Relaxed structures: R-3m RbLaSe2(0001) on P63/mmc MoSe2(0001)

4 cells of RbLaSe2(0001) on 7 of MoSe2(0001), with [2-1-10] along [5-4-10]; the film is strained by −1.4% and −1.4% in the plane and +1.2% along its normal. The learned potential PET-MAD placed the film on the substrate, for up to three pairs of terminations. DFT then relaxed up to 6 Å on each side of the interface, with the rest of the substrate held and the rest of the film rigid, and the same atoms of each slab alone.

The interface (12 La, 28 Mo, 12 Rb and 80 Se atoms), relaxed in r2SCAN+rVV10:
132
Lattice="-1.655 8.5995 0 -6.6199 -5.733 0 0 0 64" pbc="T T F"
Se -6.615 -1.911 7.34
Se -3.305 -1.911 7.34
Se -4.96 0.955 7.34
Se -1.65 0.955 7.34
Se -6.615 3.822 7.34
Se -3.305 3.822 7.34
Se -1.65 6.688 7.34
Mo -6.617 -3.823 8.994
Mo -4.962 -0.956 8.994
Mo -1.652 -0.956 8.994
Mo -6.617 1.91 8.994
Mo -3.307 1.91 8.994
Mo -4.962 4.777 8.994
Mo -1.652 4.777 8.994
Se -6.617 -1.912 10.643
Se -3.307 -1.912 10.643
Se -4.962 0.954 10.643
Se -1.653 0.954 10.643
Se -6.617 3.821 10.643
Se -3.308 3.821 10.643
Se -1.653 6.687 10.643
Se -6.62 -3.822 13.928
Se -4.965 -0.955 13.928
Se -1.655 -0.956 13.928
Se -6.62 1.911 13.928
Se -3.31 1.911 13.928
Se -4.965 4.777 13.928
Se -1.655 4.777 13.928
Mo -6.62 -1.911 15.587
Mo -3.31 -1.911 15.587
Mo -4.965 0.956 15.587
Mo -1.655 0.955 15.587
Mo -6.62 3.822 15.587
Mo -3.31 3.822 15.587
Mo -1.655 6.689 15.587
Se -6.62 -3.822 17.246
Se -4.965 -0.955 17.246
Se -1.655 -0.956 17.246
Se -6.62 1.911 17.246
Se -3.31 1.911 17.246
Se -4.965 4.777 17.246
Se -1.655 4.777 17.246
Se -6.62 -1.911 20.491
Se -3.31 -1.911 20.491
Se -4.965 0.956 20.491
Se -1.655 0.955 20.491
Se -6.62 3.822 20.491
Se -3.31 3.822 20.491
Se -1.655 6.689 20.491
Mo -6.62 -3.822 22.15
Mo -4.965 -0.955 22.15
Mo -1.655 -0.956 22.15
Mo -6.62 1.911 22.15
Mo -3.31 1.911 22.15
Mo -4.965 4.777 22.15
Mo -1.655 4.777 22.15
Se -6.62 -1.911 23.809
Se -3.31 -1.911 23.809
Se -4.965 0.956 23.809
Se -1.655 0.955 23.809
Se -6.62 3.822 23.809
Se -3.31 3.822 23.809
Se -1.655 6.689 23.809
Se -6.63 -3.833 27.039
Se -4.97 -0.96 27.04
Se -1.667 -0.965 27.036
Se -6.629 1.907 27.039
Se -3.325 1.905 27.04
Se -4.972 4.77 27.046
Se -1.663 4.774 27.041
Mo -6.624 -1.917 28.692
Mo -3.316 -1.915 28.701
Mo -4.98 0.948 28.701
Mo -1.673 0.94 28.693
Mo -6.629 3.81 28.7
Mo -3.315 3.811 28.7
Mo -1.666 6.69 28.698
Se -6.646 -3.834 30.334
Se -1.649 4.78 30.342
Se -4.974 -0.962 30.356
Se -1.665 -0.962 30.36
Se -6.632 1.905 30.358
Se -3.322 1.895 30.351
Se -4.969 4.771 30.352
Rb -5.245 -3.329 33.44
Rb -2.857 3.767 33.434
Se -6.953 -1.453 35.482
Se -3.632 1.423 35.532
Se -7.752 2.879 35.524
Se -4.452 5.711 35.515
La -4.454 -0.95 37.112
La -1.961 6.224 37.102
La -1.151 1.886 37.152
La -5.286 3.318 37.169
Se -5.281 -3.34 38.8
Se -1.979 -0.505 38.786
Se -6.116 0.926 38.794
Se -2.788 3.831 38.796
Rb -6.937 -1.444 41.128
Rb -3.627 1.422 41.128
Rb -7.764 2.856 41.128
Rb -4.454 5.722 41.128
Se -4.455 -0.967 43.475
Se -1.145 1.899 43.475
Se -5.283 3.332 43.475
Se -1.973 6.199 43.475
La -5.282 -3.355 45.121
La -1.972 -0.488 45.121
La -6.109 0.945 45.121
La -2.799 3.811 45.121
Se -6.936 -1.443 46.768
Se -3.626 1.424 46.768
Se -7.763 2.857 46.768
Se -4.453 5.723 46.768
Rb -4.454 -0.966 49.113
Rb -1.144 1.9 49.113
Rb -5.282 3.333 49.113
Rb -1.972 6.2 49.113
Se -5.283 -3.356 51.46
Se -1.973 -0.49 51.46
Se -6.11 0.944 51.46
Se -2.8 3.81 51.46
La -6.929 -1.425 53.086
La -3.634 1.4 53.115
La -7.771 2.833 53.115
La -4.447 5.742 53.086
Se -4.452 -0.963 54.716
Se -1.142 1.905 54.747
Se -5.28 3.338 54.747
Se -1.97 6.204 54.716
Rb -5.271 -3.336 56.77
Rb -2.789 3.83 56.77

The strained slab of R-3m RbLaSe2(0001) alone (12 La, 12 Rb and 24 Se atoms), relaxed in r2SCAN+rVV10:
48
Lattice="-1.655 8.5995 0 -6.6199 -5.733 0 0 0 38.4" pbc="T T F"
Rb -5.294 -3.4 7.566
Rb -2.811 3.771 7.566
Se -6.941 -1.465 9.55
Se -3.624 1.423 9.599
Se -7.762 2.855 9.6
Se -4.459 5.701 9.55
La -4.448 -0.954 11.191
La -1.151 1.872 11.248
La -5.288 3.306 11.249
La -1.965 6.212 11.192
Se -5.274 -3.339 12.863
Se -1.98 -0.519 12.859
Se -6.118 0.914 12.859
Se -2.791 3.827 12.864
Rb -6.938 -1.453 15.196
Rb -3.628 1.414 15.196
Rb -7.766 2.847 15.196
Rb -4.456 5.714 15.196
Se -4.457 -0.976 17.543
Se -1.147 1.891 17.543
Se -5.284 3.324 17.543
Se -1.974 6.19 17.543
La -5.283 -3.363 19.189
La -1.973 -0.497 19.189
La -6.11 0.936 19.189
La -2.801 3.803 19.189
Se -6.937 -1.451 20.836
Se -3.627 1.415 20.836
Se -7.765 2.849 20.836
Se -4.455 5.715 20.836
Rb -4.456 -0.975 23.181
Rb -1.146 1.892 23.181
Rb -5.283 3.325 23.181
Rb -1.973 6.191 23.181
Se -5.284 -3.365 25.528
Se -1.974 -0.498 25.528
Se -6.111 0.935 25.528
Se -2.802 3.802 25.528
La -6.931 -1.433 27.154
La -3.635 1.391 27.183
La -7.772 2.825 27.183
La -4.448 5.733 27.154
Se -4.454 -0.971 28.784
Se -1.144 1.897 28.815
Se -5.281 3.33 28.815
Se -1.971 6.195 28.784
Rb -5.273 -3.345 30.838
Rb -2.79 3.822 30.838
